Relaxed structures from a DFT study of interstitial H near the interface of Si4O5N2 on Si(001)

They can include metastable forms and reference structures, such as a clean host or a free molecule. Learned potentials proposed many of the starting structures, and made any amorphous part.

A periodic cell (H13N44O108Si308, net moment 1 μB), relaxed in HSE06:
473
Lattice="11.5491 11.5491 0 -11.5491 11.5491 0 -0.5436 -0.5228 28.8671" pbc="T T T"
O -0.641 7.281 0.16
O -0.64 18.83 0.161
O -11.166 11.347 0.325
O -8.264 11.3 0.336
O 3.282 11.337 0.33
O 0.38 11.358 0.324
Si -1.26 11.419 0.52
Si 10.292 11.415 0.52
Si -2.254 3.829 0.574
O 5.136 6.031 0.609
Si -6.623 11.24 0.626
Si 4.921 11.255 0.621
Si -2.256 15.377 0.571
O 5.143 17.576 0.616
Si 2.188 3.563 0.662
Si -6.981 7.536 0.677
Si 4.561 7.54 0.67
Si 2.191 15.113 0.666
Si -6.378 14.836 0.827
Si 5.176 14.838 0.833
Si -2.081 7.445 0.999
Si 2.263 7.585 1.038
Si -2.082 18.994 0.998
Si 2.269 19.133 1.043
Si -9.715 11.344 1.136
Si 1.832 11.358 1.133
Si -1.994 13.334 1.827
Si 9.558 13.334 1.829
O -5.997 8.072 1.857
O 5.54 8.083 1.851
Si 1.789 5.522 2.042
Si -2.002 9.575 1.971
Si 9.548 9.574 1.968
Si -6.094 16.785 2.044
Si 1.793 17.071 2.046
Si -6.089 12.997 2.121
Si 5.475 13.006 2.138
Si 5.461 16.784 2.056
Si -2.174 5.513 2.227
Si -9.714 13.374 2.238
Si 1.834 13.381 2.247
Si -2.178 17.061 2.223
Si -6.022 9.662 2.3
Si 5.508 9.677 2.282
Si 1.807 9.427 2.389
Si 1.808 20.969 2.4
Si -3.994 13.248 3.236
Si 7.575 13.27 3.268
Si -0.197 1.855 3.421
Si -4.16 5.6 3.425
Si -0.155 5.556 3.436
Si -3.938 9.648 3.397
Si 7.592 9.674 3.362
Si -0.2 13.412 3.425
Si -0.157 17.105 3.432
Si -4.169 17.15 3.409
Si 3.641 5.559 3.519
Si -0.218 9.456 3.524
Si 3.644 17.108 3.526
Si -0.22 20.998 3.53
Si -7.859 13.268 3.636
Si 3.694 13.275 3.642
Si 3.677 9.571 3.747
Si -7.866 9.562 3.753
Si -4.054 7.607 4.71
Si 7.455 7.637 4.656
Si -4.095 15.17 4.692
Si 7.494 15.195 4.741
Si -0.201 7.498 4.818
Si 11.36 11.444 4.792
Si -3.973 11.484 4.819
Si -0.19 11.45 4.791
Si 7.577 11.482 4.82
Si -0.203 19.035 4.823
Si -0.178 3.699 4.866
Si 3.685 7.517 4.879
Si -7.862 15.229 4.921
Si 3.696 15.234 4.931
Si -0.179 15.259 4.871
Si 3.693 19.06 4.891
Si -7.911 11.446 5.06
Si 3.637 11.45 5.061
Si -2.146 7.531 6.141
Si -2.194 15.195 6.094
Si -2.202 19.128 6.065
Si -2.139 3.696 6.168
Si 1.737 3.68 6.241
Si 1.725 7.534 6.191
Si -5.906 7.554 6.193
Si 5.63 7.559 6.179
Si -5.893 11.424 6.224
Si -2.077 11.446 6.195
Si 5.655 11.426 6.224
Si 9.473 11.439 6.195
Si -5.916 15.218 6.213
Si 5.647 15.221 6.224
Si 1.728 19.082 6.202
Si -9.885 11.433 6.26
Si 1.664 11.436 6.26
Si 1.741 15.231 6.252
Si -2.512 17.172 7.278
Si -2.121 5.627 7.543
Si 5.599 5.627 7.542
Si -2.104 9.48 7.512
Si 1.708 9.475 7.538
Si 9.438 9.472 7.512
Si 1.716 21.025 7.543
Si 1.721 1.779 7.617
Si -5.858 5.625 7.559
Si 1.725 5.627 7.578
Si -5.927 9.481 7.556
Si 5.613 9.481 7.551
Si -5.929 13.315 7.593
Si -2.102 13.345 7.576
Si 1.729 13.328 7.621
Si 5.629 13.314 7.598
Si 9.454 13.338 7.575
Si 1.844 17.177 7.589
H -1.12 17.18 8.172
Si -0.198 5.633 8.928
Si 3.665 5.634 8.911
Si -7.892 9.497 8.876
Si -4.006 9.49 8.912
Si -0.19 9.489 8.905
Si 3.649 9.497 8.87
Si 7.535 9.492 8.907
Si -7.871 13.302 8.922
Si -4.018 13.304 8.942
Si 3.686 13.302 8.927
Si 7.539 13.307 8.947
Si 3.764 17.182 8.93
Si -0.188 21.032 8.899
Si -0.185 1.778 8.961
Si -3.988 5.63 8.956
Si -0.182 13.335 8.956
Si -4.1 17.179 8.96
Si 0.16 17.186 9.185
Si -0.17 -0.164 10.313
Si -4.014 3.681 10.278
Si -0.168 3.697 10.294
Si -7.871 7.601 10.261
Si -4.005 7.585 10.283
Si -0.168 7.59 10.271
Si 3.662 7.597 10.25
Si 7.54 7.589 10.276
Si -7.884 11.383 10.287
Si -4.02 11.389 10.323
Si -0.171 11.393 10.312
Si 3.665 11.38 10.286
Si 7.529 11.389 10.322
Si -7.862 15.228 10.256
Si -4.019 15.225 10.271
Si 3.703 15.223 10.268
Si -0.123 19.192 10.342
Si -0.122 15.196 10.366
Si -2.101 3.645 11.617
Si 1.778 3.661 11.633
Si -2.076 7.612 11.629
Si -5.951 7.667 11.613
Si 5.588 7.662 11.602
Si -5.944 15.235 11.621
Si -2.104 15.2 11.618
Si 5.615 15.231 11.632
Si -2.079 19.156 11.63
Si 1.753 7.562 11.651
Si -9.779 11.379 11.688
Si -5.978 11.391 11.664
Si -2.087 11.399 11.683
Si 1.77 11.38 11.688
Si 5.572 11.389 11.663
Si 9.462 11.393 11.682
Si 1.816 15.187 11.68
Si 1.791 19.133 11.695
Si -2.056 5.617 12.836
Si -6.001 5.697 12.841
Si 5.547 5.696 12.835
Si -2.054 17.166 12.841
Si 1.764 5.591 12.957
Si -5.976 13.313 13.013
Si 5.578 13.306 13.02
Si 1.773 17.139 12.972
Si -2.094 1.762 13.054
Si -9.717 9.482 13.108
Si -5.92 9.53 13.116
Si -2.091 9.499 13.076
Si 1.809 9.462 13.077
Si 5.624 9.523 13.108
Si 9.458 9.496 13.076
Si -9.795 13.308 13.055
Si -2.095 13.314 13.055
Si 1.777 13.287 13.088
Si -4.022 5.777 14.03
Si -4.025 17.326 14.028
Si -0.203 5.443 14.243
Si -0.199 16.991 14.248
Si 3.705 5.674 14.296
Si 3.712 17.224 14.31
Si -0.174 1.712 14.437
Si -0.143 9.422 14.397
Si -4.059 13.279 14.377
Si -0.172 13.26 14.441
Si 7.494 13.276 14.379
Si -7.867 13.367 14.43
Si -0.14 20.971 14.399
Si -7.813 9.472 14.544
Si 3.721 9.457 14.522
Si -3.982 9.63 14.515
Si 7.564 9.627 14.513
Si 3.7 13.352 14.453
Si -4.212 3.865 15.277
Si -4.212 15.415 15.277
Si -0.116 7.364 15.526
Si -0.114 18.915 15.528
Si -4.009 7.545 15.577
Si -4.01 19.092 15.576
Si 3.614 3.814 15.736
Si 3.619 15.359 15.744
Si -0.26 3.619 15.826
Si -11.728 11.317 15.806
Si -0.179 11.316 15.807
Si 3.747 11.44 15.823
Si -7.805 11.463 15.821
Si -0.259 15.168 15.83
Si -7.796 7.472 15.871
Si 3.748 7.467 15.861
Si -3.924 11.543 16.056
Si 7.626 11.539 16.056
Si -2.478 3.863 16.742
Si -2.478 15.413 16.743
Si -2.057 7.079 16.767
Si -5.922 15.997 16.785
Si 5.63 15.996 16.789
Si -2.057 18.629 16.767
Si -5.753 6.796 16.941
Si 5.794 6.797 16.937
Si 1.7 6.876 16.917
Si 1.702 18.427 16.919
Si -9.797 11.744 17.017
Si 1.755 11.739 17.016
H -9.822 13.244 17.009
H 1.741 13.239 17.004
Si 1.707 4.374 17.055
Si 1.709 15.923 17.056
Si -5.968 11.521 17.315
Si 5.583 11.508 17.318
N -2.253 5.428 17.412
N -2.252 16.979 17.412
Si -1.866 11.513 17.471
Si 9.684 11.513 17.471
O -3.249 2.756 17.761
O -3.25 14.31 17.764
O 1.4 7.835 18.223
O -6.187 10.126 18.21
O 5.37 10.118 18.221
O 1.396 19.384 18.225
O -5.507 15.502 18.329
O 6.046 15.499 18.332
N -1.788 7.638 18.403
O -2.08 10.235 18.446
O 9.469 10.235 18.446
N -5.9 12.903 18.429
N 5.648 12.898 18.425
N -1.789 19.188 18.404
O -1.304 1.114 18.531
O 1.984 3.715 18.541
O -5.247 6.98 18.495
O 6.302 6.979 18.492
O -1.304 12.663 18.531
O 1.982 15.263 18.543
Si 6.903 14.146 18.595
Si -4.647 14.152 18.598
Si -1.851 6.016 18.946
Si -1.85 17.566 18.947
Si -2.163 8.943 19.412
Si -9.701 11.505 19.353
Si 1.849 11.503 19.353
Si -2.164 20.492 19.412
O -0.421 5.458 19.463
O -0.42 17.009 19.464
O -8.127 8.678 19.564
O 3.423 8.674 19.569
Si 4.431 9.948 19.558
Si -7.119 9.952 19.552
N -7.987 11.456 19.61
N 3.563 11.453 19.61
Si 1.818 8.375 19.68
Si 1.817 19.926 19.681
Si -7.009 12.88 19.79
Si 4.54 12.877 19.788
N 1.048 1.494 19.942
Si -4.406 7.072 19.88
N 1.048 13.041 19.941
Si -4.407 18.621 19.878
Si -0.676 1.32 20.033
Si 1.922 3.047 20.022
N -3.746 8.675 20.014
N 7.801 8.674 20.014
N -10.354 9.994 20.041
N 1.195 9.993 20.04
Si -0.676 12.867 20.033
Si 1.922 14.595 20.022
N -3.062 5.936 20.125
O -4.142 13.865 20.098
O 7.409 13.858 20.095
N -3.062 17.485 20.125
N -8.069 14.078 20.57
N 3.48 14.076 20.568
O 1.358 7.109 20.674
O -1.167 9.03 20.742
O 1.36 18.659 20.676
O -1.168 20.58 20.742
Si 0.444 5.713 20.816
O -6.135 9.715 20.809
O 5.412 9.713 20.818
O 7.556 11.248 20.828
O -3.993 11.25 20.827
Si 0.445 17.263 20.817
O -1.398 2.486 20.903
H -5.408 6.848 20.924
H 6.14 6.846 20.921
O -0.929 11.538 20.903
O 10.62 11.539 20.904
O -1.398 14.033 20.904
O 1.323 4.305 20.961
O 1.323 15.853 20.962
Si -4.534 9.746 21.074
Si 7.015 9.744 21.076
Si -0.09 10.19 21.169
Si -4.504 12.741 21.231
Si 7.046 12.739 21.23
Si -0.091 21.74 21.17
N -6.183 12.721 21.337
N 5.367 12.721 21.335
Si -2.535 5.654 21.731
Si -2.534 17.203 21.73
N -0.8 5.886 22.03
N -0.8 17.435 22.03
H -8.645 12.068 22.081
H 2.906 12.068 22.082
Si -7.672 13.163 22.07
Si 3.878 13.163 22.068
O -2.907 4.159 22.213
O -2.906 15.707 22.213
Si -2.295 2.671 22.264
Si -2.295 14.219 22.265
O -3.563 13.217 22.452
O 7.986 13.217 22.452
O -3.466 6.689 22.559
O -4.244 9.261 22.603
O 7.309 9.26 22.605
O -3.466 18.236 22.56
O -11.002 10.363 22.662
O 0.549 10.363 22.66
Si -4.335 7.811 23.318
Si 7.215 7.81 23.319
O -5.921 7.426 23.371
O 5.628 7.428 23.371
O -1.39 2.438 23.572
O -7.599 13.591 23.642
O 3.949 13.592 23.64
O -1.39 13.988 23.574
H 1.248 4.742 23.729
Si -0.6 6.17 23.721
H 1.251 16.29 23.729
Si -0.599 17.717 23.722
O -0.762 7.749 24.085
O -0.761 19.297 24.086
Si -10.546 10.885 24.155
Si 1.004 10.886 24.154
H -4.479 4.375 24.349
N 0.843 5.461 24.311
O -8.327 8.078 24.344
O 3.222 8.08 24.344
H -4.478 15.923 24.349
N 0.844 17.008 24.312
O -1.918 5.543 24.45
O -9.047 11.494 24.362
O 2.503 11.496 24.363
O -1.917 17.091 24.451
O 0.038 0.54 24.614
O 0.037 12.088 24.613
Si -6.846 7.506 24.696
Si 4.703 7.509 24.695
Si -1.07 1.657 24.946
N -3.733 7.748 24.921
Si -7.971 12.59 24.911
Si 3.579 12.592 24.91
Si -1.07 13.206 24.946
N -3.733 19.297 24.922
N 0.876 9.481 25.121
N 0.877 21.03 25.122
N -4.443 4.951 25.176
N -4.442 16.5 25.176
Si -3.175 6.092 25.315
Si -3.174 17.641 25.315
O -6.943 6.024 25.38
O 4.606 6.027 25.38
Si -0.646 8.755 25.357
O -6.649 11.809 25.423
O 4.903 11.813 25.419
Si -0.645 20.303 25.358
Si -9.36 8.49 25.545
Si 2.189 8.492 25.545
O -1.769 9.905 25.468
O 9.781 9.904 25.468
O -2.342 12.46 25.614
O 9.207 12.459 25.613
N -6.183 8.614 25.832
N 5.366 8.618 25.831
O -0.546 2.765 25.987
Si 1.335 5.542 25.963
Si -4.503 8.83 26.041
Si 7.046 8.832 26.041
N -4.289 10.552 26.038
N 7.262 10.553 26.039
O -0.543 14.311 25.988
Si 1.336 17.089 25.965
O -8.512 13.507 26.128
O 3.04 13.508 26.129
Si -5.814 5.144 26.176
O 1.8 7.068 26.214
Si -5.815 16.694 26.175
O 1.799 18.615 26.216
Si -2.659 11.012 26.265
Si 8.891 11.012 26.265
O 2.466 4.466 26.387
O 2.467 16.014 26.392
O -0.656 7.908 26.728
O -8.601 9.36 26.661
O 2.946 9.365 26.659
Si -5.638 11.461 26.66
Si 5.913 11.465 26.657
O -0.656 19.457 26.729
N -6.458 15.226 26.802
N 5.092 15.227 26.806
N -2.681 6.166 26.937
N -2.681 17.715 26.937
N -0.008 5.245 27.004
Si -8.153 14.841 27.012
Si 3.398 14.84 27.016
N -0.009 16.793 27.005
Si -7.108 9.091 27.184
Si 4.44 9.096 27.181
O -5.094 12.842 27.308
O 6.457 12.845 27.308
Si -0.41 3.607 27.351
O -5.252 6.028 27.427
Si -1.093 6.507 27.425
Si -0.409 15.155 27.352
O -5.251 17.576 27.427
Si -1.092 18.056 27.425
O -4.104 8.378 27.554
O 7.444 8.379 27.554
Si -3.921 6.797 27.945
N -6.47 10.531 27.887
N 5.077 10.538 27.884
O -2.341 11.017 27.858
O 9.212 11.016 27.857
Si -5.49 14.297 27.936
Si 6.062 14.298 27.94
Si -3.922 18.346 27.944
O 0.698 2.839 28.225
O -7.186 7.891 28.245
O 4.36 7.892 28.237
O 0.701 14.39 28.228
O -1.685 3.585 28.308
O -1.686 15.13 28.307
O -4.134 3.42 28.508
H 1.202 7.292 28.547
O -4.136 14.968 28.504
H 1.209 18.837 28.552
N -8.375 14.545 28.726
N 3.177 14.543 28.732

A periodic cell (H13N44O108Si308, charge -1), relaxed in HSE06:
473
Lattice="11.5491 11.5491 0 -11.5491 11.5491 0 -0.5436 -0.5228 28.8671" pbc="T T T"
O -0.639 7.282 0.161
O -0.637 18.831 0.16
O -8.254 11.319 0.339
O 3.294 11.317 0.338
O -11.162 11.352 0.327
O 0.386 11.353 0.327
Si -1.255 11.419 0.526
Si 10.295 11.416 0.526
Si -2.251 3.829 0.578
O 5.143 6.03 0.612
Si -6.614 11.245 0.636
Si 4.934 11.249 0.634
Si -2.251 15.378 0.576
O 5.146 17.577 0.619
Si 2.192 3.563 0.667
Si -6.979 7.536 0.68
Si 4.569 7.539 0.676
Si 2.193 15.114 0.668
Si -6.372 14.839 0.834
Si 5.178 14.84 0.837
Si -2.078 7.445 1.004
Si 2.27 7.584 1.046
Si -2.076 18.993 1.004
Si 2.272 19.131 1.046
Si -9.708 11.35 1.138
Si 1.84 11.352 1.138
O 5.557 8.079 1.849
Si -1.987 13.336 1.834
Si 9.561 13.335 1.835
O -5.99 8.076 1.854
Si 1.794 5.522 2.047
Si -1.998 9.573 1.977
Si 9.554 9.573 1.977
Si 1.794 17.07 2.05
Si -6.073 13.006 2.134
Si 5.475 13.009 2.143
Si -6.085 16.787 2.052
Si 5.46 16.786 2.062
Si -2.173 5.513 2.231
Si -9.71 13.377 2.244
Si 1.843 13.377 2.244
Si -2.169 17.061 2.23
Si -6.022 9.663 2.307
Si 5.527 9.668 2.297
Si 1.811 9.425 2.397
Si 1.816 20.973 2.396
Si -3.977 13.263 3.264
Si 7.576 13.269 3.273
Si -0.193 1.857 3.426
Si -4.16 5.599 3.428
Si -0.152 5.556 3.44
Si -3.937 9.648 3.403
Si 7.609 9.655 3.392
Si -0.188 13.409 3.424
Si -4.16 17.149 3.421
Si -0.15 17.104 3.443
Si 3.647 5.559 3.524
Si -0.215 9.453 3.531
Si 3.643 17.108 3.533
Si -0.208 21 3.528
Si -7.852 13.271 3.64
Si 3.695 13.28 3.649
Si -7.866 9.556 3.76
Si 3.685 9.565 3.75
Si -4.058 7.605 4.716
Si 7.486 7.615 4.699
Si -4.064 15.187 4.73
Si 7.489 15.196 4.747
Si -0.198 7.495 4.824
Si -0.185 11.449 4.794
Si 11.364 11.445 4.794
Si -3.968 11.482 4.826
Si 7.581 11.482 4.827
Si -0.184 19.046 4.824
Si -0.175 3.701 4.871
Si 3.697 7.514 4.885
Si -7.849 15.23 4.926
Si -0.161 15.247 4.872
Si 3.679 15.236 4.944
Si 3.676 19.057 4.904
Si -7.907 11.446 5.059
Si 3.641 11.447 5.059
Si -2.148 7.53 6.143
Si -2.143 15.239 6.135
Si -2.151 19.085 6.107
Si -2.141 3.697 6.17
Si 1.745 3.681 6.243
Si -5.917 7.55 6.194
Si 1.733 7.532 6.194
Si 5.638 7.548 6.192
Si -5.892 11.425 6.228
Si -2.073 11.448 6.2
Si 5.657 11.425 6.228
Si 9.477 11.437 6.2
Si -5.908 15.226 6.225
Si 5.635 15.224 6.226
Si 1.723 19.041 6.23
Si -9.88 11.43 6.261
Si 1.669 11.437 6.261
Si 1.736 15.271 6.279
Si -2.136 5.627 7.546
Si -2.105 9.479 7.512
Si 1.71 9.475 7.539
Si 9.446 9.468 7.511
Si -2.166 17.175 7.468
Si 1.71 21.014 7.532
Si 1.723 1.778 7.617
Si 1.741 5.627 7.583
Si -5.933 9.48 7.557
Si 5.62 9.479 7.554
Si -5.922 13.317 7.596
Si -2.094 13.349 7.575
Si 1.723 13.336 7.611
Si 5.623 13.316 7.599
Si 9.453 13.338 7.575
Si -5.896 17.174 7.573
Si 5.631 17.174 7.568
Si 1.616 17.176 7.687
Si -4.022 5.63 8.949
Si -0.198 5.632 8.925
Si 3.695 5.633 8.911
Si -7.902 9.493 8.872
Si -4.01 9.489 8.911
Si -0.191 9.481 8.904
Si 3.651 9.495 8.871
Si 7.54 9.487 8.912
Si -7.868 13.302 8.922
Si -4.013 13.31 8.947
Si 3.676 13.305 8.923
Si 7.535 13.307 8.946
Si -3.983 17.179 8.947
Si 3.658 17.181 8.897
Si -0.183 21.049 8.903
Si -0.186 1.786 8.961
Si -0.178 13.317 8.96
Si -0.477 17.185 9.119
H -1.884 17.193 10.048
Si -7.879 7.589 10.247
Si -0.176 -0.152 10.31
Si -4.021 3.683 10.275
Si -0.17 3.701 10.293
Si -4.012 7.582 10.28
Si -0.171 7.585 10.27
Si 3.665 7.595 10.252
Si 7.548 7.579 10.275
Si -7.887 11.38 10.283
Si -4.021 11.389 10.319
Si -0.176 11.38 10.31
Si 3.662 11.382 10.283
Si 7.529 11.388 10.32
Si -7.859 15.229 10.258
Si -4.009 15.235 10.271
Si -0.149 15.197 10.327
Si 3.694 15.235 10.255
Si -0.147 19.191 10.304
Si -2.106 3.647 11.613
Si 1.777 3.661 11.63
Si -2.082 7.608 11.624
Si 1.752 7.561 11.648
Si -5.961 7.663 11.602
Si 5.594 7.664 11.596
Si -5.939 15.233 11.615
Si -2.099 15.186 11.616
Si 1.796 15.195 11.641
Si 5.604 15.234 11.621
Si -2.074 19.165 11.625
Si -9.785 11.379 11.683
Si -5.98 11.391 11.659
Si -2.091 11.395 11.684
Si 1.765 11.379 11.683
Si 5.569 11.389 11.659
Si 9.458 11.395 11.685
Si 1.772 19.126 11.658
Si -2.06 5.616 12.834
Si -6.006 5.696 12.835
Si 5.552 5.696 12.831
Si -2.051 17.165 12.818
Si -2.101 1.765 13.049
Si 1.764 5.59 12.955
Si -5.978 13.312 13.011
Si 5.568 13.31 13.011
Si 1.761 17.139 12.951
Si 1.751 1.758 13.052
Si -9.737 9.469 13.085
Si -5.93 9.525 13.107
Si -2.098 9.494 13.071
Si 1.805 9.463 13.074
Si 5.622 9.523 13.106
Si 9.444 9.496 13.077
Si -2.108 13.311 13.057
Si 1.757 13.301 13.064
Si -4.029 5.776 14.025
Si -4.016 17.324 14.019
Si -0.205 5.443 14.24
Si -0.209 16.993 14.239
Si 3.708 5.674 14.291
Si 3.7 17.223 14.295
Si -0.179 1.713 14.432
Si -0.149 9.421 14.394
Si -4.065 13.271 14.38
Si -0.182 13.258 14.434
Si 7.485 13.278 14.374
Si -7.87 13.365 14.426
Si 3.682 13.358 14.436
Si -0.151 20.974 14.394
Si -7.83 9.465 14.527
Si 3.718 9.458 14.518
Si -3.991 9.626 14.51
Si 7.559 9.633 14.515
Si -4.218 3.865 15.274
Si -4.215 15.413 15.27
Si -0.119 7.364 15.524
Si -0.118 18.915 15.522
Si -4.014 7.542 15.574
Si -4.012 19.092 15.569
Si 3.612 3.813 15.732
Si 3.61 15.361 15.734
Si -0.263 3.619 15.823
Si -11.731 11.318 15.803
Si -0.182 11.316 15.803
Si 3.739 11.446 15.812
Si -7.811 11.456 15.811
Si -0.263 15.168 15.821
Si -7.804 7.469 15.86
Si 3.747 7.467 15.857
Si -3.932 11.537 16.055
Si 7.618 11.541 16.055
Si -2.483 3.863 16.739
Si -2.481 15.412 16.737
Si -2.061 7.078 16.764
Si -5.923 15.995 16.779
Si 5.621 15.996 16.782
Si -2.06 18.628 16.761
Si -5.76 6.796 16.935
Si 5.794 6.795 16.932
Si 1.7 6.875 16.912
Si 1.697 18.425 16.913
Si -9.8 11.745 17.013
Si 1.75 11.738 17.013
H -9.818 13.245 17.013
H 1.732 13.238 17.01
Si 1.705 4.373 17.05
Si 1.702 15.922 17.05
Si -5.974 11.514 17.31
Si 5.576 11.514 17.311
N -2.258 5.428 17.412
N -2.258 16.978 17.41
Si -1.871 11.511 17.467
Si 9.679 11.514 17.467
O -3.254 2.759 17.762
O -3.252 14.309 17.762
O 1.398 7.832 18.222
O -6.194 10.122 18.211
O 5.361 10.123 18.215
O 1.397 19.382 18.224
O -5.512 15.499 18.327
O 6.037 15.5 18.329
N -1.79 7.637 18.403
O -2.08 10.234 18.447
O 9.47 10.237 18.446
N -5.905 12.898 18.425
N 5.641 12.9 18.425
N -1.791 19.187 18.401
O -1.309 1.114 18.533
O 1.981 3.717 18.541
O -5.251 6.979 18.492
O 6.299 6.979 18.49
O -1.31 12.66 18.532
O 1.98 15.265 18.541
Si -4.651 14.149 18.592
Si 6.897 14.149 18.593
Si -1.854 6.015 18.944
Si -1.854 17.565 18.942
Si -9.705 11.504 19.348
Si 1.845 11.502 19.348
Si -2.164 8.942 19.41
Si -2.165 20.492 19.408
O -0.425 5.457 19.465
O -0.426 17.008 19.464
O -8.13 8.676 19.572
O 3.421 8.675 19.569
Si -7.123 9.951 19.553
Si 4.427 9.95 19.554
N -7.992 11.454 19.612
N 3.558 11.453 19.613
Si 1.815 8.375 19.677
Si 1.814 19.924 19.678
Si -7.013 12.878 19.787
Si 4.535 12.878 19.788
N 1.044 1.494 19.94
Si -4.409 7.072 19.876
N 1.044 13.041 19.94
Si -4.409 18.622 19.874
Si -0.68 1.319 20.032
Si 1.919 3.047 20.019
N -3.749 8.675 20.013
N 7.8 8.676 20.012
N -10.358 9.993 20.038
N 1.191 9.991 20.039
Si -0.68 12.866 20.031
Si 1.918 14.595 20.018
N -3.065 5.937 20.125
O -4.147 13.863 20.094
O 7.402 13.862 20.094
N -3.064 17.486 20.124
N -8.072 14.077 20.568
N 3.476 14.077 20.568
O 1.356 7.109 20.674
O -1.17 9.029 20.743
O 1.356 18.659 20.675
O -1.171 20.581 20.742
Si 0.442 5.713 20.815
O -6.138 9.715 20.811
O 5.411 9.715 20.813
O -3.995 11.25 20.827
O 7.553 11.25 20.828
Si 0.441 17.262 20.814
O -1.401 2.485 20.904
H -5.409 6.848 20.922
H 6.14 6.849 20.921
O -0.93 11.538 20.905
O 10.619 11.54 20.906
O -1.401 14.032 20.904
O 1.321 4.304 20.961
O 1.319 15.853 20.961
Si -4.536 9.746 21.072
Si 7.013 9.745 21.073
Si -0.092 10.189 21.169
Si -4.507 12.741 21.227
Si 7.042 12.741 21.228
Si -0.093 21.74 21.168
N -6.186 12.72 21.335
N 5.363 12.721 21.336
Si -2.536 5.655 21.73
Si -2.536 17.204 21.729
N -0.801 5.887 22.031
N -0.802 17.436 22.03
H -8.649 12.07 22.082
H 2.9 12.069 22.083
Si -7.674 13.163 22.067
Si 3.874 13.163 22.068
O -2.908 4.16 22.214
O -2.907 15.709 22.212
Si -2.298 2.671 22.265
Si -2.298 14.219 22.264
O -3.567 13.218 22.45
O 7.982 13.219 22.45
O -3.466 6.689 22.561
O -4.244 9.261 22.603
O 7.306 9.261 22.603
O -3.467 18.237 22.561
O -11.001 10.363 22.66
O 0.549 10.362 22.66
Si -4.334 7.812 23.319
Si 7.215 7.811 23.319
O -5.92 7.429 23.374
O 5.628 7.429 23.373
O -1.395 2.438 23.574
O -7.598 13.589 23.64
O 3.95 13.591 23.641
O -1.395 13.986 23.574
H 1.25 4.744 23.728
Si -0.599 6.17 23.722
H 1.252 16.295 23.726
Si -0.599 17.719 23.721
O -0.76 7.75 24.085
O -0.76 19.3 24.085
Si -10.544 10.886 24.153
Si 1.005 10.886 24.153
H -4.477 4.377 24.349
N 0.844 5.461 24.312
O -8.324 8.082 24.346
O 3.224 8.082 24.346
H -4.476 15.926 24.349
N 0.844 17.01 24.311
O -9.046 11.495 24.364
O 2.504 11.495 24.364
O -1.917 5.545 24.451
O -1.917 17.094 24.451
O 0.039 0.541 24.611
O 0.038 12.09 24.61
Si -6.844 7.509 24.7
Si 4.705 7.51 24.699
Si -1.069 1.657 24.947
N -3.732 7.751 24.922
Si -7.969 12.591 24.912
Si 3.58 12.592 24.913
Si -1.069 13.206 24.947
N -3.732 19.3 24.922
N 0.878 9.482 25.122
N 0.879 21.031 25.122
N -4.441 4.953 25.176
N -4.441 16.503 25.176
Si -3.173 6.094 25.317
Si -3.173 17.644 25.317
O -6.941 6.026 25.382
O 4.608 6.027 25.383
Si -0.644 8.755 25.358
O -6.647 11.809 25.424
O 4.903 11.811 25.423
Si -0.643 20.304 25.358
Si -9.357 8.492 25.548
Si 2.191 8.493 25.547
O -1.767 9.905 25.469
O 9.783 9.905 25.469
O -2.339 12.459 25.617
O 9.21 12.459 25.617
N -6.181 8.617 25.836
N 5.367 8.619 25.834
O -0.543 2.765 25.988
Si 1.337 5.542 25.965
Si -4.501 8.832 26.044
Si 7.048 8.832 26.043
N -4.286 10.553 26.041
N 7.264 10.554 26.041
O -0.541 14.312 25.987
Si 1.338 17.09 25.964
O -8.508 13.509 26.128
O 3.041 13.509 26.129
Si -5.812 5.145 26.179
O 1.801 7.068 26.214
Si -5.812 16.695 26.179
O 1.802 18.616 26.213
Si -2.656 11.012 26.27
Si 8.894 11.012 26.27
O 2.469 4.466 26.389
O 2.469 16.015 26.389
O -0.653 7.907 26.728
O -8.599 9.363 26.663
O 2.949 9.366 26.66
Si -5.636 11.462 26.664
Si 5.914 11.464 26.662
O -0.652 19.456 26.727
N -6.455 15.228 26.805
N 5.095 15.228 26.806
N -2.679 6.168 26.938
N -2.678 17.718 26.938
N -0.007 5.245 27.004
Si -8.149 14.842 27.017
Si 3.4 14.842 27.019
N -0.007 16.794 27.003
Si -7.107 9.093 27.189
Si 4.441 9.097 27.187
O -5.093 12.845 27.308
O 6.457 12.846 27.309
Si -0.406 3.606 27.354
O -5.248 6.029 27.428
Si -1.091 6.507 27.427
Si -0.405 15.155 27.354
O -5.247 17.579 27.428
Si -1.09 18.056 27.426
O -4.101 8.379 27.555
O 7.448 8.38 27.555
Si -3.918 6.797 27.949
N -6.465 10.533 27.891
N 5.083 10.536 27.889
O -2.334 11.014 27.861
O 9.216 11.015 27.861
Si -5.486 14.299 27.942
Si 6.063 14.3 27.944
Si -3.917 18.347 27.949
O 0.706 2.841 28.224
O -7.187 7.888 28.243
O 4.359 7.891 28.24
O 0.708 14.391 28.225
O -1.681 3.583 28.311
O -1.682 15.13 28.308
O -4.129 3.42 28.506
O -4.129 14.968 28.504
H 1.212 7.288 28.553
H 1.216 18.834 28.553
N -8.37 14.544 28.73
N 3.181 14.545 28.731
